Relaxed structures: amorphous SiO2/HfO2 with an oxide layer of 50% Al and 50% Pr

Each slab has the added oxide between SiO2 below and HfO2 above. Learned potentials melted, quenched and relaxed it. DFT then relaxed only its middle, for up to 12 steps.

A slab (Al4Hf24O108Pr4Si24), relaxed in r2SCAN:
164
Lattice="10.5 0 0 0 10.5 0 0 0 29" pbc="T T F"
O 4.816 9.271 5.194
O 5.303 1.534 5.321
O 2.946 6.941 5.418
O 7.318 10.379 5.406
O 1.127 8.597 5.509
O 5.71 4.229 5.622
Si 5.718 0.02 5.768
O 1.994 0.681 5.838
O 5.503 6.865 5.902
Si 4.252 7.87 5.91
O 0.053 6.23 5.985
O 7.854 5.862 6.12
Si 1.434 7.113 6.103
O 9.991 10.393 6.112
Si 5.011 2.874 6.203
O 3.381 3.003 6.169
O 0.699 2.908 6.278
Si 1.025 9.971 6.337
Si 8.499 0.38 6.418
O 8.59 2.023 6.395
Si 6.28 5.552 6.409
Si 2.096 2.129 6.594
Si 9.253 5.872 6.953
Si 9.8 2.844 7.125
O 5.594 0.103 7.391
O 3.852 8.416 7.377
O 9.397 4.352 7.491
O 5.571 2.79 7.747
O 1.685 7.072 7.723
O 1.512 9.627 7.867
O 8.112 10.235 7.861
O 6.005 5.307 8.01
O 2.183 1.842 8.198
O 9.069 6.907 8.216
Si 2.499 8.381 8.259
O 10.091 1.973 8.462
Si 6.66 10.375 8.573
Si 5.738 3.947 8.886
Si 0.973 1.691 9.278
O 6.306 9.027 9.435
O 6.584 1.083 9.637
O 10.292 8.617 9.615
O 7.112 3.815 9.756
Si 9.445 7.268 9.778
O 4.533 4.143 9.945
O 2.449 8.538 9.871
O 1.058 0.333 10.121
O 1.008 2.812 10.441
Si 1.033 9.249 10.434
O 10.235 6.192 10.696
O 8.119 7.633 10.679
Si 6.937 8.704 10.894
Si 6.594 1.04 11.271
Si 7.54 3.779 11.329
Si 4.728 4.739 11.431
O 4.166 6.239 11.547
O 7.318 10.112 11.616
O 5.092 1.24 11.798
O 7.511 2.247 11.82
O 8.887 4.463 11.761
Si 0.878 2.405 12.009
O 6.225 4.548 12.042
O 5.98 8.031 12.014
O 0.769 8.981 11.978
Si 10.206 5.463 12.203
O 3.752 3.909 12.462
O 10.264 1.443 12.582
O 2.259 1.793 12.558
O 0.723 3.997 12.603
O 1.346 6.244 12.642
Si 4.664 7.344 12.672
Al 3.926 1.983 12.814
Al 2.264 4.815 13.075
O 3.48 8.32 13.078
O 9.553 6.077 13.601
Hf 1.588 8.173 13.588
O 5.241 6.554 13.94
Al 0.3 0.836 14.142
Pr 7.532 7.097 14.381
O 4.442 2.092 14.451
O 1.33 9.95 14.534
O 2.62 4.83 14.747
Pr 4.92 4.406 14.967
O 9.307 0.6 15.081
O 0.789 2.218 15.16
O 1.254 7.387 15.427
O 6.696 0.767 15.481
Pr 0.452 5.169 15.667
O 6.96 5.399 15.727
O 7.931 8.884 15.657
Si 8.037 10.464 15.907
O 8.861 3.546 16.048
Hf 4.893 1.118 16.202
O 4.453 9.632 16.373
Hf 10.058 1.99 16.63
Pr 1.924 9.242 16.847
O 4.706 3.151 16.91
O 8.524 0.477 17.423
Hf 7.891 4.619 17.368
O 0.489 0.41 17.642
O 0.405 3.591 17.6
O 9.398 5.928 17.656
O 3.263 0.688 17.812
O 5.931 0.823 18.013
O 2.601 5.39 18.136
O 5.982 5.265 18.181
Hf 4.928 9.58 18.379
Hf 4.3 4.118 18.6
O 3.471 8.224 18.593
O 7.749 3.111 18.703
Al 1.35 4.273 18.815
O 6.296 8.27 18.847
O 0.965 7.769 18.852
Hf 9.64 10.344 19.133
O 9.014 8.544 19.21
O 2.481 3.109 19.324
Hf 9.752 6.793 19.464
Hf 2.728 1.179 19.644
Hf 6.634 1.797 19.576
Hf 2.558 6.856 19.596
Hf 6.232 6.572 19.685
O 4.922 2.794 19.83
O 4.401 0.06 20.144
O 1.009 0.211 20.13
O 0.872 5.432 20.079
O 4.382 5.734 20.128
O 8.012 5.784 20.07
O 8.023 0.439 20.165
O 2.739 1.543 21.781
O 6.235 1.54 21.782
O 9.739 1.539 21.787
O 2.741 6.793 21.788
O 6.237 6.79 21.791
O 9.736 6.789 21.791
O 2.734 4.266 21.983
O 6.235 4.265 21.983
O 9.74 4.262 21.982
O 2.735 9.518 21.986
O 6.238 9.512 21.981
O 9.736 9.513 21.978
Hf 0.985 0.129 22.268
Hf 4.488 0.127 22.269
Hf 7.986 0.128 22.268
Hf 0.987 5.378 22.276
Hf 4.486 5.38 22.276
Hf 7.989 5.379 22.273
Hf 2.736 2.79 23.368
Hf 6.235 2.792 23.366
Hf 9.737 2.793 23.369
Hf 2.736 8.043 23.373
Hf 6.238 8.041 23.373
Hf 9.737 8.045 23.37
O 0.994 1.497 23.741
O 4.488 1.497 23.74
O 7.98 1.5 23.738
O 0.993 6.75 23.745
O 7.989 6.749 23.746
O 0.985 3.937 23.801
O 4.482 3.937 23.797
O 7.988 3.939 23.793
O 4.487 6.747 23.75
O 0.982 9.19 23.795
O 4.488 9.187 23.794
O 7.987 9.191 23.794

A slab (Al4Hf24O108Pr4Si24), relaxed in r2SCAN:
164
Lattice="10.5 0 0 0 10.5 0 0 0 29" pbc="T T F"
O 3.835 1.949 5.308
O 5.42 7.312 5.307
O 4.566 9.791 5.39
O 7.179 9.641 5.468
O 4.214 4.76 5.555
O 2.009 0.063 5.741
O 2.869 7.014 5.846
O 0.617 8.298 5.798
O 9.753 10.49 5.8
O 0.619 5.64 5.934
Si 5.799 8.831 5.873
Si 3.579 0.453 5.951
Si 4.319 6.324 6.05
O 7.817 1.751 6.157
Si 3.627 3.347 6.154
Si 8.202 0.136 6.28
O 2.006 3.444 6.331
Si 0.658 9.84 6.296
O 9.778 3.491 6.442
Si 1.352 7.005 6.394
Si 0.667 4.243 6.764
Si 8.435 2.931 7.142
O 3.978 0.544 7.529
O 4.425 3.103 7.55
O 5.976 8.555 7.466
O 7.401 4.099 7.665
O 4.625 6.351 7.653
O 0.725 9.852 7.905
O 8.092 10.269 7.875
O 1.272 7.04 8.028
Si 4.677 1.736 8.388
O 0.771 4.534 8.363
O 8.822 2.155 8.509
Si 5.634 7.336 8.479
O 6.238 1.427 8.712
Si 1.073 8.516 8.838
Si 7.788 0.97 8.923
O 6.863 6.361 8.928
Si 7.522 4.912 9.088
O 9.072 5.214 9.41
O 2.452 8.918 9.6
O 3.783 1.861 9.711
Si 0.115 4.866 9.786
O 4.98 8.067 9.752
O 10.362 8.275 9.918
O 6.794 4.088 10.297
O 8.07 0.444 10.406
O 1.032 6.091 10.412
Si 3.768 8.805 10.526
O 0 3.916 11.123
Si 3.977 1.415 11.245
Si 0.16 7.245 11.159
O 4.238 10.241 11.167
O 4.576 5.125 11.304
Si 5.749 3.982 11.54
O 5.207 2.459 11.725
O 3.407 7.721 11.715
Si 8.22 10.303 11.889
O 9.634 6.288 12.008
O 7.905 8.714 11.969
O 2.765 1.708 12.205
Si 4.281 6.41 12.254
O 0.873 8.172 12.28
O 9.799 10.386 12.361
Si 10.172 4.762 12.498
O 5.581 7.243 12.701
O 7.287 0.634 12.889
O 6.408 4.463 12.952
Al 7.101 7.861 13.221
Si 0.237 9.365 13.174
O 8.897 4.181 13.32
O 0.826 4.874 13.594
O 3.491 6.017 13.606
O 1.437 10.187 13.912
Si 7.6 4.879 13.969
O 7.764 6.499 14.196
Al 6.362 0.287 14.294
O 4.591 0.396 14.317
Pr 3.909 8.622 14.307
Pr 2.984 2.086 14.377
O 10.067 8.628 14.508
O 6.539 9.003 14.511
O 4.689 3.728 15.09
Al 4.05 5.433 15.196
Pr 0.457 6.25 15.396
O 7.359 4.254 15.459
O 6.845 1.416 15.571
O 4.849 6.98 15.653
Al 6.125 3.021 15.774
Hf 0.603 9.938 15.846
O 1.9 8.208 15.917
O 2.02 0.861 16.117
O 2.555 5.042 16.07
Pr 7.12 7.714 16.492
O 9.272 10.449 16.589
O 9.012 6.05 17.068
Hf 7.843 1.015 17.493
O 6.359 2.919 17.537
O 8.938 2.805 17.57
O 6.336 5.904 17.63
O 6.618 9.838 17.586
O 3.659 2.733 17.662
O 1.06 6.274 17.72
Hf 7.845 4.532 17.819
O 1.058 9.752 17.844
O 1.193 2.833 17.855
Hf 2.344 8.006 17.927
O 3.701 9.496 18.029
Hf 2.471 1.1 18.114
Hf 2.495 4.507 18.079
O 3.584 6.541 18.321
O 9.18 8.07 19.044
O 9.146 0.89 19.183
Hf 5.117 2.737 19.199
Hf 10.252 2.764 19.2
Hf 10.226 6.334 19.2
Hf 5.351 9.891 19.172
Hf 5.261 6.089 19.28
Hf 10.212 9.723 19.334
O 9.171 4.604 19.363
O 4.01 1.02 19.469
O 3.991 4.42 19.48
O 6.53 1.087 19.581
O 6.022 7.994 19.643
O 1.171 1.04 19.719
O 6.547 4.43 19.69
O 1.182 4.58 19.71
O 1.248 8.001 19.708
O 0.035 9.768 21.348
O 5.286 9.762 21.345
O 0.038 2.759 21.354
O 5.284 2.774 21.352
O 0.042 6.262 21.355
O 5.287 6.264 21.353
O 7.812 2.768 21.547
O 2.565 6.266 21.548
O 7.817 6.262 21.542
O 2.563 9.767 21.54
O 2.563 2.768 21.552
O 7.809 9.764 21.552
Hf 1.447 1.016 21.834
Hf 6.7 1.016 21.834
Hf 1.45 4.517 21.84
Hf 6.696 4.517 21.837
Hf 1.45 8.017 21.832
Hf 6.699 8.011 21.834
Hf 4.034 2.768 22.938
Hf 9.284 2.764 22.936
Hf 4.035 6.267 22.938
Hf 9.283 6.262 22.935
Hf 4.033 9.766 22.928
Hf 9.286 9.763 22.933
O 0.077 1.011 23.308
O 5.326 1.018 23.301
O 0.076 4.512 23.31
O 5.327 4.519 23.312
O 0.077 8.018 23.302
O 5.327 8.017 23.305
O 2.886 1.015 23.36
O 8.137 1.017 23.361
O 2.886 4.52 23.369
O 8.136 4.517 23.364
O 2.886 8.02 23.359
O 8.137 8.009 23.361

A slab (Al4Hf24O108Pr4Si24), relaxed in r2SCAN:
164
Lattice="10.5 0 0 0 10.5 0 0 0 29" pbc="T T F"
O 3.696 0.195 5.385
O 1.957 2.213 5.422
O 0.95 10.071 5.471
O 6.264 9.827 5.585
Si 2.177 0.62 5.845
O 9.173 5.46 5.848
O 7.103 7.134 5.758
O 8.821 9.131 5.768
O 6.562 4.452 5.853
O 1.336 4.87 5.939
O 0.394 7.495 6.1
Si 5.102 0.3 6.241
O 3.919 3.954 6.197
Si 7.304 8.705 6.213
Si 2.313 3.588 6.289
Si 7.601 5.665 6.295
Si 10.387 9.056 6.256
O 5.554 1.892 6.361
Si 0.138 5.901 6.449
Si 5.445 3.518 6.655
O 2.238 0.575 7.453
O 4.855 10.169 7.725
O 2.057 3.175 7.836
O 6.982 8.707 7.826
O 10.259 9.547 7.798
O 7.612 5.646 7.917
O 0.058 5.784 8.064
O 5.776 3.847 8.245
Si 1.889 1.726 8.521
O 4.657 7.613 8.63
Si 5.565 8.991 8.591
O 0.335 1.472 8.917
Si 6.919 4.729 9.049
Si 10.296 10.442 9.127
O 2.566 6.487 9.16
Si 1.084 5.87 9.376
Si 4.286 6.396 9.694
O 2.814 2.152 9.782
O 5.97 5.798 9.861
O 8.914 10.2 9.857
O 7.552 3.583 10.025
O 1.26 4.361 10.072
O 5.89 9.54 10.065
O 1.06 9.99 10.237
O 3.837 4.803 10.301
Si 2.679 3.672 10.409
O 0.249 6.629 10.586
Al 7.447 10.058 10.751
O 5.236 2.552 11.144
Si 6.875 2.662 11.233
O 4.418 7.24 11.18
O 7.368 1.164 11.427
O 3.25 0.552 11.677
Si 1.766 10.345 11.652
O 7.246 8.594 11.844
O 2.912 3.2 11.989
Si 5.712 7.961 11.971
Si 4.015 1.937 12.076
Si 0.246 6.063 12.105
O 9.574 4.919 12.217
O 0.783 0.792 12.532
O 2.121 8.976 12.536
O 7.257 3.585 12.553
O 1.742 5.791 12.694
Pr 4.194 5.223 12.802
O 4.873 9.056 12.928
O 6.068 6.723 12.996
Si 8.712 3.934 13.183
O 10.325 7.112 13.335
O 9.51 2.551 13.38
Si 3.382 8.816 13.549
O 4.587 1.925 13.556
Si 0.166 1.536 13.831
Pr 8.036 7.503 13.936
O 3.256 7.311 14.246
Al 1.411 6.778 14.317
O 7.393 9.712 14.461
O 8.512 4.707 14.607
O 1.29 2.274 14.749
O 10.088 0.35 14.811
O 3.335 9.861 14.77
Pr 5.453 0.415 14.921
O 4.744 4.986 14.959
O 1.751 5.358 15.331
O 1.023 7.902 15.724
O 7.46 1.75 15.823
Hf 8.485 10.246 15.974
Hf 4.018 6.236 16.12
O 8.832 8.23 16.105
Pr 1.618 10.447 16.177
Hf 1.392 3.668 16.317
Al 8.747 4.201 16.272
O 9.912 2.9 16.689
Al 10.187 7.294 16.698
O 5.041 2.049 16.822
O 5.812 6.926 16.838
O 9.733 5.542 16.925
Si 6.609 2.448 16.996
O 2.246 2.046 17.116
O 7.135 4.045 17.13
O 6.854 10.133 17.208
O 3.247 4.704 17.279
O 10.149 0.075 17.643
O 3.429 10.339 17.793
O 3.451 7.224 18.221
O 0.916 3.905 18.418
O 10.274 7.457 18.434
Hf 3.734 1.871 18.469
O 6.965 2.074 18.545
Hf 6.656 7.353 18.595
Hf 10.302 2.12 18.703
Hf 3.431 5.375 19.115
Hf 10.222 5.412 19.054
Hf 6.851 10.478 19.141
O 4.763 3.553 19.196
O 8.104 8.748 19.172
Hf 3.438 9.019 19.225
O 8.968 3.595 19.323
O 5.511 8.769 19.331
Hf 10.094 9.347 19.296
Hf 6.907 4.06 19.361
O 8.105 5.954 19.411
O 1.518 9.023 19.52
O 1.52 1.457 19.614
O 5.4 6.005 19.61
O 4.991 0.8 19.699
O 8.824 0.769 19.692
O 1.587 5.994 19.751
O 3.34 4.873 21.294
O 6.841 4.873 21.291
O 10.337 4.872 21.293
O 3.332 10.123 21.294
O 6.837 10.123 21.294
O 10.335 10.122 21.295
O 3.341 2.15 21.494
O 6.842 2.151 21.491
O 10.34 2.151 21.492
O 3.34 7.402 21.488
O 6.838 7.401 21.485
O 10.34 7.4 21.488
Hf 1.589 1.039 21.78
Hf 5.092 1.04 21.778
Hf 8.59 1.038 21.78
Hf 1.59 6.289 21.775
Hf 5.089 6.289 21.774
Hf 8.589 6.289 21.773
Hf 3.341 3.624 22.88
Hf 6.842 3.628 22.878
Hf 10.34 3.624 22.88
Hf 3.338 8.876 22.878
Hf 6.838 8.873 22.877
Hf 10.338 8.875 22.878
O 1.59 4.92 23.249
O 5.092 4.921 23.247
O 1.589 2.478 23.308
O 5.093 2.481 23.305
O 8.591 2.481 23.305
O 8.589 4.924 23.251
O 1.588 7.729 23.3
O 5.089 7.729 23.301
O 8.587 7.73 23.297
O 1.587 10.17 23.252
O 5.086 10.171 23.25
O 8.588 10.171 23.255

A slab (Al4Hf24O108Pr4Si24), relaxed in r2SCAN:
164
Lattice="10.5 0 0 0 10.5 0 0 0 29" pbc="T T F"
O 8.274 3.358 5.217
O 6.327 1.685 5.298
O 5.627 4.313 5.532
O 10.084 5.055 5.626
O 4.597 10.316 5.658
O 1.891 0.118 5.757
Si 6.782 3.162 5.788
O 0.167 2.249 5.931
Si 9.652 3.538 6.072
O 1.067 7.062 6.079
O 9.02 7.674 6.098
O 9.786 10.264 6.058
Si 5.993 0.391 6.226
O 7.184 9.766 6.16
O 3.271 8.268 6.298
O 3.303 5.57 6.373
Si 10.114 6.482 6.436
Si 3.222 9.884 6.378
Si 0.534 0.724 6.46
Si 8.67 9.215 6.588
Si 4.653 4.762 6.798
Si 2.508 6.942 6.79
O 6.888 3.154 7.417
O 4.352 3.371 7.634
O 5.704 0.952 7.75
O 9.363 3.619 7.656
O 5.41 5.811 7.763
O 3.261 10.345 7.93
O 9.987 6.098 8.028
O 0.81 0.624 8.09
Si 5.638 2.513 8.223
O 8.748 9.251 8.21
O 2.224 7.022 8.383
Si 9.175 4.836 8.694
O 6.569 7.898 8.708
Si 2.168 0.381 8.98
O 7.698 5.417 8.958
Si 6.348 6.304 8.963
Si 7.718 8.897 9.401
O 2.98 1.652 9.625
O 5.843 2.335 9.825
O 7.079 10.345 9.772
Si 1.944 6.879 9.981
O 9.794 4.459 10.108
O 1.928 5.236 10.11
O 1.701 10.039 10.295
O 5.74 6.019 10.444
O 0.531 7.345 10.606
Si 6.458 1.005 10.667
O 8.353 8.177 10.664
O 3.228 7.453 10.753
O 1.186 2.948 10.899
Si 0.742 4.479 10.861
Si 2.643 2.305 11.053
Al 4.631 6.898 11.522
O 7.477 1.854 11.559
O 3.841 3.261 11.578
Al 9.584 7.396 11.607
O 5.466 0.235 11.708
O 10.056 0.278 11.726
Pr 6.975 4.276 11.76
Si 1.119 10.426 11.79
O 2.254 1.186 12.212
O 8.696 5.9 12.211
O 0.554 5.059 12.354
O 5.546 8.127 12.471
O 9.046 3.367 12.591
O 4.389 5.564 12.734
Si 5.979 9.694 12.874
Si 3.871 4.051 13.036
O 1.569 9.48 13.022
Hf 8.8 1.31 13.092
Si 9.61 4.815 13.078
O 7.593 9.895 13.22
O 10.077 7.935 13.261
O 2.464 3.753 13.714
O 0.062 1.375 13.915
O 4.974 3.233 13.94
O 6.773 4.966 14.011
Si 1.127 8.208 13.986
O 2.435 7.318 14.154
O 5.096 9.937 14.197
Hf 1.825 1.971 14.3
O 7.402 2.357 14.492
O 9.607 4.848 14.64
Pr 4.806 7.344 14.712
Si 6.375 3.624 14.783
Hf 8.902 8.984 14.968
O 0.4 8.59 15.431
O 8.633 0.358 15.494
O 7.378 7.948 15.564
O 2.937 1.041 15.702
Al 4.483 0.038 15.753
O 0.882 2.796 15.857
Al 10.309 4.223 16.067
O 4.04 8.894 16.229
O 6.328 3.539 16.411
Hf 7.615 1.751 16.57
O 0.515 5.735 16.584
O 5.775 0.88 16.652
O 5.512 6.563 17.04
O 9.129 3.453 17.198
Hf 1.865 1.875 17.44
O 9.183 8.603 17.362
O 2.565 3.643 17.599
Hf 7.288 7.643 17.619
Hf 0.361 7.33 17.654
O 2.09 8.289 17.808
Hf 4.118 7.819 17.962
O 5.836 8.892 18.129
O 0.554 0.557 18.404
O 3.244 0.726 18.386
O 7.888 0.808 18.363
O 7.945 5.931 18.403
Pr 5.628 4.639 18.654
O 3.598 6.078 18.864
Pr 5.516 0.439 19.106
Hf 9.2 4.42 19.064
O 0.371 5.938 19.127
Hf 9.177 9.941 19.099
Hf 2.173 4.704 19.204
Hf 2.023 9.797 19.194
O 0.482 3.376 19.565
O 7.505 3.449 19.592
O 7.789 8.634 19.582
O 0.309 8.702 19.592
O 3.919 3.439 19.701
O 3.844 8.922 19.655
O 2.193 4.661 21.257
O 5.695 4.665 21.258
O 9.186 4.665 21.259
O 2.193 9.91 21.252
O 5.694 9.913 21.253
O 9.185 9.914 21.253
O 2.197 2.134 21.447
O 2.196 7.384 21.449
O 5.698 2.137 21.453
O 9.196 2.138 21.451
O 5.696 7.386 21.453
O 9.195 7.387 21.451
Hf 0.447 3.25 21.739
Hf 3.947 3.25 21.739
Hf 7.446 3.254 21.742
Hf 0.446 8.498 21.735
Hf 3.948 8.499 21.736
Hf 7.446 8.503 21.739
Hf 2.196 0.662 22.835
Hf 5.697 0.664 22.839
Hf 9.195 0.665 22.837
Hf 2.196 5.913 22.839
Hf 5.697 5.914 22.843
Hf 9.195 5.915 22.842
O 0.445 4.619 23.21
O 3.946 4.619 23.212
O 7.444 4.621 23.22
O 0.444 9.869 23.205
O 3.945 9.868 23.207
O 7.444 9.87 23.215
O 0.448 1.81 23.264
O 3.946 1.809 23.265
O 7.447 1.811 23.265
O 0.447 7.061 23.265
O 3.946 7.061 23.266
O 7.447 7.063 23.267

A slab (Al4Hf24O108Pr4Si24), relaxed in r2SCAN:
164
Lattice="10.5 0 0 0 10.5 0 0 0 29" pbc="T T F"
O 10.432 10.447 5.076
O 2.629 0.649 5.177
O 0.204 5.222 5.174
O 7.85 9.579 5.199
O 2.8 4.302 5.293
O 0.784 2.546 5.354
O 5.471 4.987 5.405
O 8.093 5.905 5.365
O 9.876 7.841 5.527
O 6.049 7.687 5.558
O 5.212 10.276 5.573
Si 1.084 0.961 5.657
Si 1.238 4.073 5.755
Si 9.383 9.387 5.769
O 4.524 2.376 5.889
Si 6.55 6.152 5.872
Si 9.622 6.257 5.874
Si 4.026 0.804 6.045
Si 4.257 4.004 5.989
Si 6.425 9.243 5.957
O 1.032 0.646 7.245
O 1.184 4.244 7.367
O 9.28 9.691 7.374
O 4.113 4.438 7.546
O 6.723 6.075 7.466
O 9.85 6.064 7.493
O 3.598 0.367 7.579
O 6.734 9.429 7.559
Si 8.024 10.09 8.323
Si 2.177 0.593 8.367
O 7.815 1.216 8.413
Si 0.467 5.274 8.387
O 5.628 2.714 8.693
Si 4.678 4.008 8.985
O 1.618 6.277 8.983
Si 6.565 6.266 9.04
O 2.343 1.864 9.294
O 1.998 9.794 9.334
Si 6.978 2.159 9.388
O 5.843 7.621 9.464
O 7.938 3.418 9.625
O 10.196 4.68 9.701
O 5.624 5.117 9.653
O 8.011 6.1 9.743
O 7.88 9.606 9.877
O 3.451 3.965 10.04
Si 8.655 4.697 10.216
Si 2.009 6.885 10.439
O 10.375 0.255 10.5
O 3.44 7.666 10.515
Si 1.012 9.628 10.59
O 6.69 1.311 10.715
Si 2.796 2.618 10.668
O 0.799 8.034 10.764
Si 5.011 8.005 10.793
O 5.427 9.542 11.055
Si 6.924 10.247 11.078
O 3.975 1.944 11.537
O 1.432 2.676 11.501
O 1.856 5.869 11.65
Al 0.514 1.27 11.783
O 8.466 4.638 11.839
O 5.441 7.156 12.136
O 1.579 10.207 12.13
O 6.045 3.437 12.39
O 8.453 7.688 12.557
O 7.512 10.174 12.554
Si 4.702 2.54 12.908
Pr 10.428 6.636 12.908
Si 7.336 4.164 12.986
O 10.012 1.527 13.136
Al 6.904 7.135 13.145
Pr 3.567 5.845 13.437
O 1.991 7.947 13.498
O 3.74 3.631 13.581
O 0.048 4.293 13.632
Si 1.373 9.392 13.633
Al 8.421 9.227 13.711
O 5.12 1.315 13.834
O 6.967 5.509 13.816
O 10.233 9.286 13.812
Si 9.757 2.901 13.913
O 8.162 3.185 13.977
O 7.056 8.225 14.528
O 1.719 10.375 14.868
O 9.743 6.408 15.17
Pr 5.775 10.199 15.19
O 8.337 10.408 15.217
O 2.003 5.754 15.349
O 4.599 6.74 15.303
O 10.354 2.588 15.394
Hf 10.333 0.419 15.627
Hf 0.269 4.796 15.662
Pr 7.817 6.581 16.369
Hf 3.296 6.755 16.693
O 4.28 8.936 16.833
O 9.945 9.354 16.897
O 8.996 4.523 17.005
O 6.419 0.822 17.107
O 1.167 1.057 17.2
O 3.811 1.45 17.25
O 3.902 4.739 17.295
O 1.855 8.271 17.321
O 6.966 8.495 17.345
O 9.028 1.497 17.379
O 1.133 4.395 17.459
Hf 2.764 10.126 17.6
Hf 8.091 10.153 17.627
Hf 2.821 3.126 17.783
Al 8.33 3.102 17.829
O 6.649 3.341 18.321
O 9.461 6.814 18.259
O 4.335 6.798 18.518
Hf 0.262 8.339 18.629
Hf 5.352 1.385 18.743
Hf 5.422 8.459 18.662
Hf 0.032 1.322 18.914
Hf 5.337 4.921 18.902
Hf 10.358 5.077 18.86
O 4.222 10.159 19.043
O 4.225 3.092 19.243
O 9.47 3.148 19.192
O 6.778 6.345 19.242
O 9.423 10.067 19.196
O 1.587 2.734 19.32
O 1.276 6.537 19.274
O 1.51 10.069 19.272
O 6.765 10.268 19.307
O 5.528 8.326 20.746
O 0.288 4.83 20.894
O 5.475 4.953 20.912
O 0.254 8.268 20.933
O 0.295 1.227 20.994
O 2.794 8.32 21.015
O 5.606 1.354 21.072
O 2.872 4.858 21.074
O 2.811 1.202 21.16
Hf 1.971 3.066 21.301
Hf 1.765 6.52 21.32
Hf 6.798 10.015 21.308
O 8.066 4.559 21.364
Hf 1.683 10.016 21.384
Hf 7.007 6.385 21.491
O 8.042 8.411 21.535
O 8.117 0.926 21.96
Hf 6.919 2.864 22.45
Hf 4.281 8.293 22.429
Hf 9.645 4.744 22.548
Hf 4.401 4.994 22.583
Hf 9.703 8.086 22.585
Hf 4.333 1.107 22.681
Hf 9.878 1.407 22.681
O 0.642 3.07 22.827
O 3.558 3.071 22.752
O 0.451 6.496 22.889
O 3.138 6.611 22.918
O 5.63 6.823 22.865
O 5.577 9.83 22.877
O 8.511 6.436 23.008
O 0.05 9.981 23.034
O 3.027 9.953 22.991
O 8.729 3.016 23.39
O 6.09 4.349 23.369
O 5.859 1.797 23.689

A slab (Al4Hf24O108Pr4Si24), relaxed in r2SCAN:
164
Lattice="10.5 0 0 0 10.5 0 0 0 29" pbc="T T F"
O 8.019 7.15 5.178
O 6.321 9.27 5.283
O 5.318 6.712 5.429
O 8.17 0.663 5.633
O 4.869 4.063 5.571
O 5.598 1.404 5.805
O 0.346 6.641 5.825
Si 6.573 7.713 5.756
O 3.066 2.214 5.983
Si 6.651 0.181 6.07
O 2.818 5.676 6.076
O 0.367 1.914 6.221
Si 4.449 5.534 6.17
Si 9.285 6.987 6.216
Si 4.62 2.615 6.303
O 8.524 3.012 6.402
Si 9.27 1.555 6.498
O 1.88 10.378 6.548
Si 1.857 1.486 6.78
Si 1.638 6.504 6.827
O 9.398 8.479 6.869
O 8.886 5.684 7.099
O 2.342 7.92 7.147
O 6.735 7.722 7.376
Si 8.494 4.187 7.515
O 6.513 10.289 7.668
O 9.37 0.597 7.821
O 4.791 5.529 7.766
Si 1.972 9.331 7.782
O 4.869 2.918 7.904
Si 9.541 9.507 8.125
O 7.057 4.287 8.215
O 1.124 5.967 8.293
O 2.27 1.735 8.368
O 9.59 3.572 8.543
Si 6.81 8.898 8.485
Si 5.484 4.293 8.56
O 0.569 9.319 8.618
O 3.149 9.835 8.774
O 8.332 9.049 9.099
Si 2.966 0.803 9.55
O 5.857 8.629 9.764
Si 0.841 5.867 9.863
O 4.236 1.668 10.141
Si 9.773 3.514 10.142
O 5.213 4.189 10.123
O 9.909 6.588 10.225
O 0.69 4.307 10.356
O 2.109 6.561 10.553
O 9.581 1.995 10.65
O 7.189 6.621 10.726
O 2.149 0.381 10.895
Si 4.603 2.984 11.026
O 8.686 4.43 10.983
Si 6.036 7.712 11.112
Si 8.655 6.082 11.152
O 7.248 0.525 11.326
O 4.592 7.029 11.421
Si 8.697 1.106 11.718
O 3.276 3.588 11.692
Si 3.011 7.054 11.792
O 5.687 2.771 12.212
O 2.507 8.518 12.233
Si 2.744 10.151 12.251
O 4.319 10.404 12.301
O 9.627 0.015 12.425
O 6.5 8.592 12.403
Al 6.028 10.301 12.387
O 8.898 6.338 12.716
O 8.265 2.296 12.818
Si 2.629 4.246 13.003
O 2.738 5.929 12.97
O 1.127 3.707 13.169
Si 6.719 2.391 13.381
O 1.891 0.245 13.507
Pr 9.507 4.253 13.742
Al 0.17 0.061 13.817
O 6.258 0.889 13.889
O 3.321 3.916 14.42
O 6.928 3.405 14.589
Pr 8.486 7.773 14.615
O 10.226 1.425 14.862
O 10.164 9.359 14.994
O 0.121 6.707 15.064
O 8.294 5.415 15.436
Pr 1.727 2.505 15.522
O 5.125 9.218 15.524
Pr 2.363 5.881 15.676
O 0.273 4.24 15.812
Hf 6.056 0.384 15.993
O 7.848 10.255 15.994
O 2.253 8.303 16.107
Al 9.333 0.674 16.209
Hf 7.47 3.934 16.529
Al 9.856 5.762 16.478
Hf 0.323 8.419 16.79
O 8.78 2.279 16.929
O 9.065 7.468 16.88
O 6.067 2.363 16.957
O 2.752 3.857 17.139
Hf 3.93 8.716 17.071
O 4.123 6.656 17.167
O 10.315 10.339 17.432
O 0.845 6.344 17.497
O 5.049 0.056 17.7
O 9.006 4.787 17.822
O 1.066 1.949 17.971
O 6.366 4.903 17.954
O 2.678 9.98 18.289
Hf 9.787 2.879 18.612
Hf 5.892 2.857 18.875
Hf 2.386 3.241 18.921
O 0.654 8.505 18.984
Hf 4.555 6.177 19.055
O 4.565 8.346 19.082
Hf 0.906 0.073 19.202
O 4.292 3.974 19.304
O 0.718 4.234 19.255
O 7.779 3.334 19.446
Hf 0.835 6.515 19.446
Hf 7.86 5.387 19.54
Hf 4.298 10.318 19.566
O 9.906 1.373 19.919
O 5.772 1.24 19.963
O 2.701 1.317 19.973
O 2.751 6.377 19.962
O 6.271 6.457 20.035
O 9.453 6.456 20.059
O 0.898 5.183 21.701
O 4.393 5.185 21.704
O 7.903 5.187 21.703
O 0.893 10.434 21.696
O 4.403 10.435 21.697
O 7.898 10.437 21.696
O 0.902 2.462 21.884
O 4.396 2.463 21.889
O 7.899 2.462 21.89
O 0.899 7.709 21.894
O 4.398 7.711 21.892
O 7.896 7.712 21.892
Hf 2.648 1.345 22.175
Hf 6.148 1.346 22.178
Hf 9.65 1.343 22.176
Hf 2.648 6.592 22.186
Hf 6.147 6.595 22.183
Hf 9.647 6.593 22.186
Hf 0.9 3.927 23.282
Hf 4.397 3.928 23.285
Hf 7.901 3.928 23.283
Hf 0.898 9.178 23.281
Hf 4.399 9.18 23.28
Hf 7.898 9.182 23.281
O 2.646 10.469 23.643
O 2.648 2.775 23.709
O 6.148 2.781 23.706
O 9.652 2.778 23.703
O 2.644 5.218 23.66
O 6.148 5.221 23.654
O 9.652 5.221 23.66
O 2.65 8.029 23.712
O 6.146 8.032 23.709
O 9.646 8.031 23.709
O 6.15 10.474 23.652
O 9.647 10.473 23.651
